Relaxed surfaces of Ru6As6Sr2CsNa (P4mm)

Miller indices refer to the conventional cell with roughly a = 4.2 Å, c = 19.6 Å. A slab's termination, or an adsorbate's site, needn't be the most stable one. Unless it was free, the lattice is the bulk crystal's, which may come from another functional.

A (001) slab (6 As, 1 Cs, 1 Na, 6 Ru and 2 Sr atoms), relaxed in r2SCAN+rVV10 with the first 7 atoms held:
16
Lattice="4.1505 0 0 0 4.1505 0 0 0 33.1515" pbc="T T F"
Sr 0 0 13.22
As 2.075 2.075 14.833
Ru 2.075 0 16.053
Ru 0 2.075 16.053
As 0 0 17.273
Sr 2.075 2.075 18.881
As 0 0 20.484
Na 2.075 2.075 8.1
As 0 0 9.082
Ru 2.075 0 10.38
Ru 0 2.075 10.38
As 2.075 2.075 11.599
Ru 2.075 0 21.689
Ru 0 2.075 21.689
As 2.075 2.075 22.957
Cs 0 0 24.953

A (102) slab (18 As, 3 Cs, 3 Na, 18 Ru and 6 Sr atoms), relaxed in r2SCAN+rVV10 with the first 16 atoms held:
48
Lattice="4.1505 0 0 0 21.5757 0 0 0 27.4648" pbc="T T F"
As 0 10.355 12.021
As 2.075 16.462 12.318
Ru 2.075 11.565 12.525
As 0 0.901 12.577
Ru 0 17.589 12.788
Ru 2.075 2.011 13.04
Na 2.075 8.734 13.594
Sr 0 14.175 13.613
Sr 2.075 20.199 13.876
Cs 0 5.034 14.3
Ru 0 10.766 14.441
Ru 2.075 16.79 14.703
As 2.075 11.888 14.908
Ru 0 1.213 14.955
As 0 17.916 15.173
As 2.075 2.385 15.444
As 0 12.378 8.25
As 2.075 18.154 8.461
As 0 2.351 8.741
Ru 2.075 13.311 8.879
Ru 0 19.127 9.051
Ru 2.075 3.351 9.283
Cs 0 6.246 9.525
Na 2.075 10.479 9.64
Sr 0 15.869 9.643
Sr 2.075 0.189 9.939
Ru 0 12.435 10.674
Ru 2.075 18.382 10.876
Ru 0 2.763 11.113
As 2.075 13.564 11.219
As 0 19.527 11.373
As 2.075 3.985 11.602
As 0 8.738 15.816
As 2.075 14.841 16.098
Ru 2.075 9.994 16.341
As 0 20.8 16.259
Ru 0 15.98 16.607
Ru 2.075 0.326 16.825
Sr 0 12.588 17.539
Na 2.075 7.281 17.829
Sr 2.075 18.463 17.861
Ru 0 9.334 18.153
Ru 2.075 15.193 18.425
Cs 0 3.068 18.482
Ru 0 20.969 18.596
As 2.075 10.36 18.717
As 0 16.161 19.028
As 2.075 0.262 19.256

A (113) slab (24 As, 4 Cs, 4 Na, 24 Ru and 8 Sr atoms), relaxed in r2SCAN+rVV10 with the first 27 atoms held:
64
Lattice="5.8696 0 0 2.9348 21.7744 0 0 0 26.8747" pbc="T T F"
Ru 1.467 2.191 11.703
Ru 4.402 2.191 11.703
Cs 5.87 5.779 11.685
As 5.87 12.967 11.654
Sr 2.935 20.806 11.911
Ru 4.402 17.626 12.109
Ru 7.337 17.626 12.109
Sr 2.935 14.441 12.306
Ru 4.402 11.261 12.504
Ru 7.337 11.261 12.504
As 2.935 0.498 12.559
Na 2.935 8.654 12.956
As 5.87 15.916 12.958
As 5.87 9.469 13.316
As 5.87 2.759 13.558
As 2.935 18.149 13.945
As 2.935 11.78 14.338
Ru 1.467 1.004 14.387
Ru 4.402 1.004 14.387
Cs 2.935 4.593 14.369
Sr 5.87 19.619 14.595
Ru 4.402 16.439 14.793
Ru 7.337 16.439 14.793
Sr 5.87 13.254 14.99
Ru 1.467 10.075 15.188
Ru 4.402 10.075 15.188
As 2.935 21.085 15.243
Cs 2.935 6.583 7.594
As 5.87 4.677 8.169
As 2.935 20.412 8.621
As 2.935 14.056 9.003
Sr 2.935 0.184 9.088
Ru 1.648 3.256 9.116
Ru 4.222 3.256 9.116
Sr 5.87 15.61 9.556
Ru 4.494 18.9 9.574
Ru 7.245 18.9 9.574
As 5.87 1.612 9.867
Ru 4.426 12.469 9.891
Ru 7.313 12.469 9.891
Na 5.87 9.838 10.139
As 2.935 17.159 10.235
As 2.935 10.692 10.602
As 2.935 4.027 10.988
As 5.87 19.418 11.433
As 2.935 14.641 15.462
Na 5.87 7.423 15.69
As 2.935 8.208 15.897
As 2.935 1.515 16.266
As 5.87 16.884 16.675
As 5.87 10.631 17.042
Ru 4.37 21.544 17.016
Ru 7.37 21.544 17.016
Ru 4.312 15.134 17.324
Ru 7.427 15.134 17.324
Sr 2.935 18.419 17.345
Ru 1.551 8.911 17.729
Ru 4.318 8.911 17.729
Cs 5.87 3.125 17.785
Sr 2.935 12.009 17.803
As 5.87 19.98 17.924
As 5.87 13.618 18.274
As 5.87 7.379 18.702
Na 2.935 7.463 19.876

A (203) slab (36 As, 6 Cs, 6 Na, 36 Ru and 12 Sr atoms), relaxed in r2SCAN+rVV10 with the first 40 atoms held:
96
Lattice="4.1505 0 0 0 41.7307 0 0 0 29.2868" pbc="T T F"
Na 2.075 10.889 12.445
As 2.075 38.714 12.446
Ru 2.075 4.144 12.51
Ru 0 25.009 12.51
As 0 32.605 12.71
Ru 2.075 19.013 12.81
Ru 0 39.878 12.81
As 2.075 26.221 12.889
Ru 0 12.99 13.101
Ru 2.075 33.856 13.101
As 0 20.178 13.174
Cs 0 7.27 13.487
As 2.075 14.151 13.464
Sr 2.075 0.847 13.654
Sr 0 36.555 13.945
As 0 23.242 14.132
As 2.075 17.229 14.427
Na 2.075 31.135 14.425
Ru 0 3.525 14.491
Ru 2.075 24.39 14.491
As 0 11.12 14.691
Ru 0 18.394 14.791
Ru 2.075 39.259 14.791
As 2.075 4.736 14.87
Ru 2.075 12.371 15.082
Ru 0 33.236 15.082
As 0 40.424 15.155
As 2.075 34.397 15.445
Cs 0 27.516 15.468
Sr 2.075 21.093 15.634
Sr 0 15.07 15.926
As 0 1.758 16.113
Na 2.075 9.651 16.406
As 2.075 37.475 16.407
Ru 2.075 2.905 16.472
Ru 0 23.771 16.472
As 0 31.366 16.672
Ru 2.075 17.775 16.771
Ru 0 38.64 16.771
As 2.075 24.983 16.85
Na 2.075 12.837 8.094
As 0 4.115 8.205
As 2.075 40.05 8.446
Ru 2.075 5.158 8.656
Cs 0 8.14 8.776
As 0 34.272 8.77
Ru 0 41.074 8.947
Ru 2.075 35.259 9.31
Ru 0 14.431 9.435
Sr 2.075 2.054 9.585
As 2.075 15.561 9.581
Sr 0 37.881 9.836
As 0 24.341 10.196
Na 2.075 32.51 10.33
As 2.075 18.452 10.434
Ru 0 4.712 10.535
Ru 2.075 25.398 10.629
Cs 0 28.299 10.619
As 0 12.389 10.715
Ru 2.075 40.494 10.832
As 2.075 5.977 10.912
Ru 0 19.464 10.922
Ru 2.075 13.67 11.138
Ru 0 34.553 11.178
As 0 41.679 11.223
Sr 2.075 22.294 11.583
As 2.075 35.727 11.616
Sr 0 16.37 11.965
As 0 2.976 12.164
Ru 0 11.785 17.054
Ru 2.075 32.664 17.061
As 0 18.921 17.151
As 2.075 12.979 17.39
Sr 2.075 41.298 17.758
Cs 0 5.953 17.94
As 0 21.898 17.941
Sr 0 35.364 17.998
As 2.075 15.93 18.302
Ru 0 2.217 18.388
Ru 2.075 23.049 18.409
Ru 0 17.089 18.728
Ru 2.075 38.092 18.674
As 0 10.059 18.762
Na 2.075 30.119 18.816
As 2.075 3.182 18.895
Ru 0 32.2 18.933
Ru 2.075 11.217 18.956
As 0 39.13 19.15
As 2.075 33.277 19.388
Sr 2.075 19.683 19.776
Cs 0 25.92 19.819
Sr 0 13.783 19.913
Ru 0 22.269 20.253
Ru 2.075 16.419 20.599
As 2.075 23.189 20.838
As 0 17.44 21.137

A (100) slab (18 As, 3 Cs, 3 Na, 18 Ru and 6 Sr atoms), relaxed in r2SCAN+rVV10 with the first 16 atoms held:
48
Lattice="4.1505 0 0 0 19.9149 0 0 0 26.7561" pbc="T T F"
Ru 0 0.005 12.34
Sr 2.075 2.833 12.34
Ru 0 5.639 12.34
As 2.075 6.909 12.34
Na 2.075 12.057 12.34
Ru 0 14.259 12.34
As 2.075 15.475 12.34
As 2.075 18.7 12.34
Ru 2.075 0.005 14.416
As 0 1.226 14.416
As 0 4.437 14.416
Ru 2.075 5.639 14.416
Cs 0 8.914 14.416
As 0 12.948 14.416
Ru 2.075 14.259 14.416
Sr 0 17.087 14.416
Na 2.075 12.658 7.48
As 2.075 6.421 7.997
Sr 2.075 2.741 8.138
As 2.075 15.639 8.211
As 2.075 18.71 8.153
Ru 0 5.339 8.262
Ru 0 19.838 8.32
Ru 0 14.526 8.414
Cs 0 8.764 9.838
As 0 12.958 10.248
Sr 0 17.146 10.235
Ru 2.075 0.002 10.269
As 0 1.234 10.285
Ru 2.075 5.54 10.265
Ru 2.075 14.308 10.267
As 0 4.316 10.369
As 2.075 15.58 16.402
Ru 0 0.007 16.49
Sr 2.075 2.777 16.544
Ru 0 5.557 16.51
As 2.075 6.864 16.53
Ru 0 14.339 16.473
As 2.075 18.691 16.47
Na 2.075 12.122 16.68
Ru 2.075 0.063 18.444
Ru 2.075 5.33 18.384
Ru 2.075 14.47 18.475
As 0 1.202 18.616
As 0 4.269 18.601
Sr 0 17.14 18.581
As 0 13.332 18.695
Cs 0 8.119 19.365

A (101) slab (18 As, 3 Cs, 3 Na, 18 Ru and 6 Sr atoms), relaxed in r2SCAN+rVV10 with the first 18 atoms held:
48
Lattice="4.1505 0 0 0 20.3428 0 0 0 28.3911" pbc="T T F"
As 0 19.849 12.075
Na 2.075 10.534 12.253
As 0 2.65 12.73
Ru 0 12.689 12.702
Ru 2.075 3.827 12.975
As 2.075 13.879 12.95
Cs 0 7.033 13.643
As 2.075 17.037 13.608
Ru 0 18.231 13.857
Sr 2.075 0.657 14.434
As 0 10.982 14.467
Ru 2.075 12.265 14.734
Ru 0 3.403 15.007
As 2.075 4.646 15.266
Sr 0 15.034 15.311
Ru 2.075 17.808 15.889
As 0 19.002 16.138
Na 2.075 9.687 16.316
Na 2.075 12.027 7.75
As 0 3.358 8.696
Cs 0 7.431 8.86
Ru 0 13.76 8.908
As 2.075 14.898 8.942
Ru 2.075 4.448 9.036
As 2.075 17.854 9.51
Ru 0 18.912 9.902
Sr 2.075 1.447 10.28
As 0 11.856 10.387
Ru 2.075 13.173 10.682
Ru 0 4.208 10.945
As 2.075 5.499 11.198
Sr 0 15.935 11.24
Ru 2.075 18.633 11.818
As 0 1.696 16.664
Ru 0 11.876 16.754
Ru 2.075 2.894 17.007
As 2.075 13.098 16.971
As 2.075 16.133 17.596
Ru 0 17.335 17.898
Cs 0 6.017 18.226
As 0 10.325 18.621
Ru 2.075 11.497 18.702
Sr 2.075 20.026 18.682
Ru 0 2.318 18.921
As 2.075 3.301 19.397
Sr 0 14.154 19.397
Ru 2.075 16.856 19.829
As 0 17.929 20.256

A (103) slab (18 As, 3 Cs, 3 Na, 18 Ru and 6 Sr atoms), relaxed in r2SCAN+rVV10 with the first 22 atoms held:
48
Lattice="4.1505 0 0 0 23.487 0 0 0 29.0146" pbc="T T F"
Ru 2.075 9.89 12.404
As 0 17.925 12.533
Na 2.075 6.923 12.996
As 2.075 14.756 12.999
Cs 0 3.158 13.09
Ru 0 22.768 13.113
Ru 0 15.791 13.646
As 2.075 0.357 13.786
Sr 0 12.288 13.903
Ru 0 8.79 14.164
As 0 20.648 14.235
As 2.075 9.821 14.808
Ru 2.075 21.667 14.873
Sr 2.075 18.188 15.145
As 0 6.578 15.228
Ru 2.075 14.69 15.405
Ru 2.075 7.69 15.923
As 0 15.725 16.052
Na 2.075 4.723 16.516
As 2.075 12.556 16.518
Cs 0 0.957 16.609
Ru 0 20.567 16.632
As 0 11.412 8.312
Ru 2.075 12.212 9.087
Na 2.075 9.25 9.345
As 2.075 17.057 9.447
Ru 0 17.927 10.186
Sr 0 14.611 10.255
Ru 0 11.064 10.71
As 0 22.822 10.714
Ru 2.075 0.231 11.412
As 2.075 12.082 11.437
Sr 2.075 20.432 11.52
As 0 8.812 11.707
Ru 2.075 16.879 11.868
Ru 0 13.595 17.184
As 2.075 21.61 17.326
Sr 0 10.043 17.513
Ru 0 6.676 17.616
As 0 18.385 17.599
As 2.075 7.609 18.325
Ru 2.075 19.369 18.34
Sr 2.075 15.829 18.807
Ru 2.075 12.516 18.861
As 0 13.381 19.608
Ru 0 18.178 19.935
Cs 0 21.805 20.371
As 2.075 18.923 20.736

A (201) slab (36 As, 6 Cs, 6 Na, 36 Ru and 12 Sr atoms), relaxed in r2SCAN+rVV10 with the first 36 atoms held:
96
Lattice="4.1505 0 0 0 40.0455 0 0 0 29.0205" pbc="T T F"
As 0 3.983 12.318
Ru 2.075 5.178 12.443
Ru 0 25.201 12.443
As 2.075 26.464 12.574
Cs 0 8.436 12.782
Na 2.075 31.585 13.108
As 0 12.448 13.2
Ru 2.075 13.752 13.336
Ru 0 33.775 13.336
As 2.075 34.984 13.462
Sr 0 16.565 13.629
As 2.075 38.192 13.796
Ru 2.075 19.383 13.923
Ru 0 39.406 13.923
As 0 20.596 14.049
Sr 2.075 2.173 14.216
As 0 23.79 14.382
Ru 0 4.963 14.507
Ru 2.075 24.986 14.507
As 2.075 6.226 14.638
Cs 0 28.243 14.846
Na 2.075 11.347 15.172
As 0 32.256 15.264
Ru 0 13.537 15.4
Ru 2.075 33.56 15.4
As 2.075 14.746 15.526
Sr 0 36.372 15.693
As 2.075 17.954 15.86
Ru 0 19.168 15.987
Ru 2.075 39.191 15.987
As 0 0.359 16.113
Sr 2.075 21.981 16.28
As 0 3.552 16.446
Ru 2.075 4.748 16.571
Ru 0 24.771 16.571
As 2.075 26.034 16.702
Cs 0 8.31 7.894
As 0 4.262 8.236
Ru 2.075 5.382 8.461
Na 2.075 32.595 8.498
As 0 13.243 8.991
Ru 2.075 14.36 9.319
Ru 0 34.455 9.45
As 2.075 35.591 9.367
Sr 0 17.04 9.493
As 2.075 38.563 9.631
Ru 2.075 19.844 9.92
As 0 20.994 9.871
Ru 0 39.659 9.91
Sr 2.075 2.531 10.006
Cs 0 28.108 9.996
As 0 24.149 10.231
Ru 0 5.349 10.381
As 2.075 6.658 10.497
Ru 2.075 25.18 10.542
Na 2.075 11.849 10.881
As 0 32.715 11.116
Ru 0 14.038 11.296
Ru 2.075 34.054 11.275
As 2.075 15.265 11.491
Sr 0 36.849 11.557
As 2.075 18.365 11.756
Ru 2.075 39.585 11.846
Ru 0 19.596 11.861
As 0 0.772 11.969
Sr 2.075 22.387 12.07
Cs 0 7.945 17.247
As 0 12.034 17.352
Na 2.075 31.198 17.356
Ru 2.075 13.375 17.471
Ru 0 33.401 17.454
As 2.075 34.639 17.528
Sr 0 16.191 17.787
As 2.075 37.72 17.871
Ru 2.075 18.947 18.047
Ru 0 38.951 18.04
As 0 20.173 18.161
As 0 23.241 18.386
Sr 2.075 1.701 18.506
Ru 0 4.456 18.586
Ru 2.075 24.451 18.621
As 2.075 5.51 18.892
Ru 0 13.405 19.334
Ru 2.075 33.273 19.447
Cs 0 27.654 19.521
As 0 32.104 19.516
As 2.075 14.493 19.652
Sr 0 35.948 19.853
As 2.075 17.521 20.022
Ru 0 18.661 19.974
Ru 2.075 38.708 20.003
Na 2.075 11.467 20.122
As 0 39.832 20.3
Sr 2.075 21.445 20.455
Ru 0 24.029 20.59
As 2.075 25.069 20.972

A (203) slab (36 As, 6 Cs, 6 Na, 36 Ru and 12 Sr atoms), relaxed in r2SCAN+rVV10 with the first 39 atoms held:
96
Lattice="4.1505 0 0 0 41.7307 0 0 0 29.3057" pbc="T T F"
As 0 9.882 12.416
Ru 0 17.155 12.515
Ru 2.075 38.021 12.515
As 2.075 3.498 12.595
Ru 2.075 11.133 12.807
Ru 0 31.998 12.807
As 0 39.185 12.88
Cs 0 26.277 13.193
As 2.075 33.159 13.17
Sr 2.075 19.854 13.359
Sr 0 13.832 13.651
As 0 0.519 13.838
Na 2.075 8.412 14.131
As 2.075 36.237 14.132
Ru 2.075 1.667 14.196
Ru 0 22.532 14.196
As 0 30.128 14.397
Ru 2.075 16.536 14.496
Ru 0 37.402 14.496
As 2.075 23.744 14.575
Ru 0 10.513 14.788
Ru 2.075 31.379 14.788
As 0 17.701 14.86
Cs 0 4.793 15.174
As 2.075 11.674 15.15
Sr 2.075 40.101 15.34
Sr 0 34.078 15.631
As 0 20.766 15.818
As 2.075 14.752 16.113
Na 2.075 28.658 16.111
Ru 0 1.048 16.177
Ru 2.075 21.913 16.177
As 0 8.643 16.377
Ru 0 15.917 16.477
Ru 2.075 36.782 16.477
As 2.075 2.26 16.556
Ru 2.075 9.894 16.768
Ru 0 30.76 16.768
As 0 37.947 16.841
As 2.075 17.437 8.152
As 0 11.585 8.479
Ru 0 18.464 8.681
Ru 2.075 12.566 9.026
Sr 2.075 21.117 9.344
Sr 0 15.209 9.529
As 0 1.607 9.89
Na 2.075 9.806 10.026
As 2.075 37.513 10.142
Ru 2.075 2.654 10.34
Cs 0 5.56 10.317
Ru 0 23.633 10.292
As 0 31.681 10.385
As 2.075 24.754 10.456
Ru 2.075 17.828 10.553
Ru 0 38.549 10.615
Ru 0 11.841 10.89
Ru 2.075 32.677 10.892
As 0 18.991 10.972
As 2.075 13.018 11.335
Sr 2.075 41.295 11.276
Sr 0 35.358 11.541
As 0 21.919 11.902
Na 2.075 29.954 11.934
As 2.075 16.011 12.135
Ru 0 2.238 12.212
Ru 2.075 23.112 12.212
As 2.075 31.943 17.121
Sr 2.075 18.534 17.297
Cs 0 24.959 17.36
Sr 0 12.63 17.687
As 0 40.919 17.659
As 2.075 34.976 18.05
Ru 2.075 0.338 18.12
Ru 0 21.126 18.158
As 0 28.87 18.322
Ru 2.075 15.446 18.365
Ru 0 36.154 18.449
Na 2.075 7.385 18.544
Ru 0 9.458 18.644
As 2.075 22.338 18.591
Ru 2.075 30.175 18.721
As 0 16.469 18.862
As 2.075 10.545 19.088
Cs 0 3.218 19.506
Sr 2.075 38.742 19.467
As 0 19.209 19.729
Sr 0 32.864 19.685
Ru 2.075 20.3 19.854
Ru 0 41.307 19.97
Ru 2.075 35.543 20.333
As 2.075 0.501 20.548
Na 2.075 27.611 20.606
Ru 0 29.696 20.584
As 0 36.562 20.845
As 2.075 30.763 21.056
Cs 0 22.355 21.761

A (201) slab (36 As, 6 Cs, 6 Na, 36 Ru and 12 Sr atoms), relaxed in r2SCAN+rVV10 with the first 39 atoms held:
96
Lattice="4.1505 0 0 0 40.0455 0 0 0 29.7057" pbc="T T F"
Ru 0 13.537 12.546
Ru 2.075 33.56 12.546
As 2.075 14.746 12.672
Sr 0 36.372 12.839
As 2.075 17.954 13.007
Ru 0 19.168 13.133
Ru 2.075 39.191 13.133
As 0 0.359 13.26
Sr 2.075 21.981 13.426
As 0 3.552 13.592
Ru 2.075 4.748 13.717
Ru 0 24.771 13.717
As 2.075 26.034 13.849
Cs 0 8.006 14.056
Na 2.075 31.155 14.382
As 0 12.018 14.475
Ru 2.075 13.322 14.61
Ru 0 33.345 14.61
As 2.075 34.554 14.736
Sr 0 16.135 14.903
As 2.075 37.762 15.071
Ru 2.075 18.953 15.197
Ru 0 38.975 15.197
As 0 20.166 15.324
Sr 2.075 1.743 15.49
As 0 23.36 15.656
Ru 0 4.533 15.781
Ru 2.075 24.556 15.781
As 2.075 5.796 15.913
Cs 0 27.813 16.12
Na 2.075 10.917 16.446
As 0 31.826 16.539
Ru 0 13.107 16.674
Ru 2.075 33.129 16.674
As 2.075 14.316 16.8
Sr 0 35.942 16.967
As 2.075 17.524 17.135
Ru 0 18.738 17.261
Ru 2.075 38.76 17.261
Na 2.075 12.385 7.715
Ru 0 14.264 8.638
As 2.075 15.391 8.563
As 2.075 18.398 8.841
Ru 0 19.505 9.126
Cs 0 7.874 9.219
Sr 2.075 22.329 9.235
As 0 3.837 9.51
As 2.075 26 9.479
Na 2.075 32.273 9.533
Ru 0 24.896 9.629
Ru 2.075 4.957 9.735
As 0 12.519 10.301
Ru 2.075 13.853 10.473
Ru 0 33.97 10.739
As 2.075 35.112 10.654
Sr 0 16.639 10.758
As 2.075 38.143 10.934
Ru 2.075 19.379 11.072
As 0 20.603 11.215
Ru 0 39.236 11.201
Sr 2.075 2.1 11.278
Cs 0 28.146 11.548
As 0 23.659 11.619
Ru 2.075 24.888 11.642
Ru 0 4.918 11.657
As 2.075 6.229 11.776
Na 2.075 11.335 12.2
As 0 32.23 12.406
As 0 39.964 17.402
As 0 3.003 17.604
Sr 2.075 21.491 17.597
Ru 2.075 4.231 17.822
Ru 0 24.256 17.857
As 2.075 25.554 18.011
Cs 0 7.478 18.72
As 0 11.724 18.682
Ru 2.075 12.9 18.67
Na 2.075 30.751 18.69
Ru 0 32.979 18.73
As 2.075 34.22 18.793
Sr 0 15.699 19
As 2.075 37.272 19.134
Ru 2.075 18.6 19.223
Ru 0 38.493 19.315
As 0 19.717 19.498
Ru 2.075 23.837 19.696
Sr 2.075 1.21 19.815
Ru 0 3.859 19.785
As 0 22.756 19.8
As 2.075 4.887 20.154
Ru 2.075 32.882 20.728
As 0 31.727 20.822
Cs 0 26.513 20.964
Sr 0 35.515 21.148
Ru 2.075 38.227 21.281
As 0 39.338 21.597

A (213) slab (36 As, 6 Cs, 6 Na, 36 Ru and 12 Sr atoms), relaxed in r2SCAN+rVV10 with the first 38 atoms held:
96
Lattice="9.2807 0 0 -1.8561 20.6788 0 0 0 26.87" pbc="T T F"
As 5.568 1.819 11.53
Ru 6.496 8.946 11.464
As 8.353 4.419 11.766
Na 4.64 11.316 11.765
Cs 7.425 14.593 11.812
Ru 5.568 17.997 11.824
Ru 3.712 3.244 12.095
Sr 1.856 6.222 12.226
As 0.928 16.774 12.166
Ru 0 9.196 12.358
As 3.712 19.405 12.394
As 4.64 8.025 12.685
Ru -0.928 18.247 12.718
Sr 8.353 0.52 12.856
As 7.425 10.708 12.899
Ru 6.496 3.494 12.989
As 1.856 2.318 13.317
Ru 2.784 9.446 13.252
As 4.64 4.919 13.554
Na 0.928 11.816 13.553
Cs 3.712 15.093 13.6
Ru 1.856 18.497 13.612
Ru 0 3.744 13.882
Sr 7.425 6.722 14.013
As 6.496 17.274 13.954
Ru 5.568 9.696 14.146
As 0 19.905 14.182
As 0.928 8.525 14.473
Ru 4.64 18.747 14.506
Sr 4.64 1.02 14.644
As 3.712 11.208 14.686
Ru 2.784 3.993 14.776
Ru 8.353 9.946 15.039
As 7.425 2.818 15.105
As 0.928 5.418 15.341
Na 6.496 12.316 15.34
Cs 0 15.593 15.388
Ru 7.425 18.997 15.4
Cs -0.846 19.657 6.916
Na 2.873 9.697 7.939
As 6.397 3.385 8.215
Ru 3.985 17.311 8.521
Sr 0.001 5.025 8.628
As -1.138 16.081 8.574
Ru 2.141 2.252 8.787
Cs 2.022 14.464 8.812
As 1.927 18.573 8.86
As 2.697 6.991 9.082
Ru 7.64 8.082 9.064
Ru 6.355 17.395 9.216
As 5.677 9.495 9.283
Sr 4.589 20.284 9.337
Ru 4.608 2.617 9.487
As 0.082 1.403 9.63
Ru 0.874 8.274 9.779
Na -0.911 10.793 9.85
As 2.785 4.105 10.045
Ru 0.02 17.569 10.007
Ru 7.454 2.715 10.259
Sr 5.566 5.779 10.275
Ru 3.738 8.629 10.515
As 4.62 16.207 10.498
As 7.43 19.008 10.624
Ru 2.772 17.761 10.927
Sr 2.777 0.054 11.061
As 8.349 7.381 11.123
As 1.85 10.131 11.061
Ru 0.93 3.007 11.192
Ru 5.561 4.219 15.68
As 5.586 20.575 15.7
As 2.798 17.859 15.789
Sr 3.726 7.19 15.863
Ru 1.861 10.189 15.923
As 6.494 8.954 16.268
As 0.037 11.831 16.308
Ru 0.921 19.318 16.35
Sr 0.934 1.447 16.605
Ru 8.318 4.524 16.605
As 3.705 3.109 16.834
Ru 4.596 10.387 16.843
Ru 3.807 19.694 17.062
As 6.405 5.822 17.234
Ru 1.894 4.618 17.371
Sr -0.043 7.658 17.597
Ru 7.55 10.67 17.575
As -1.007 18.549 17.569
As 3.814 0.215 17.809
Ru 6.256 19.88 17.789
Na 2.844 12.535 17.878
As 2.685 9.365 17.997
Cs 5.386 16.443 18.028
Ru 4.374 4.939 18.103
As 5.734 11.996 18.179
Sr 6.489 2.215 18.261
Ru 0.657 10.696 18.28
As 0.104 3.849 18.638
